Computed properties of Zr3TaGa2 (P-3m1)

This crystal was derived from Ti3TaSn2 (P-3m1; itself a constructed crystal) by replacing Ti by Zr, then replacing Sn by Ga.

Method
Structure relaxed by r2SCAN in the program VASP. Also run on that structure: the hybrid HSE06 (VASP). Relaxed separately: PBEsol (VASP) and the machine-learned potential PET-OMat-S.

Computing times, on virtual CPUs of a shared AMD EPYC server
Method | k-points | One run
r2SCAN (VASP) | 8×8×6 | 6.6 min on 1 CPU
PBEsol (VASP) | 8×8×6 | 2 min on 1 CPU
TPSS (VASP) | 8×8×6 | 6.4 min on 1 CPU
HSE06 (VASP) | 6×6×6 | 14 min on 16 CPUs
PET-OMat-S | n/a | under 1 s on 1 CPU
One run is the wall time to compute the 6-atom cell from scratch, at fixed geometry with those k-points, plus any analysis of its bands, orbitals and charges, which differs between methods. HSE06 (VASP) takes its exact exchange from every second k-point along each axis.

HSE06 tends to make a metal's bands too wide and its moments too large, so a GGA is often nearer to measurement. The density of states is a broadened average over interpolated bands, and can be 20% or more from the value at the Fermi level itself.

Structure
{"space_group": "P-3m1 (No. 164)", "abc_angstrom": [4.814, 4.814, 5.705], "angles": [90, 90, 120], "sites": [["Zr", "1a", 0, 0, 0], ["Zr", "2d", 0.3333, 0.6667, 0.2723], ["Ga", "2d", 0.6667, 0.3333, 0.24], ["Ta", "1b", 0, 0, 0.5]]}

Properties
Property | Method and value
Formation energy (eV/atom) | r2SCAN gives −0.436, PBEsol gives −0.421, PET-OMat-S gives −0.371
Volume per atom (Å³) | r2SCAN gives 19.08, PBEsol gives 18.57, PET-OMat-S gives 19.36
Bulk modulus (GPa) | PET-OMat-S gives 117
Density of states at E_F (states/eV per atom) | r2SCAN gives 0.75, HSE06 gives 0.49, PBEsol gives 0.78

It has no band gap in r2SCAN, and the states at the Fermi level are mainly Zr d and Ta d. It has none in HSE06 either.

Stability
At 0 K, PET-OMat-S finds no imaginary vibration in a supercell of 48 atoms.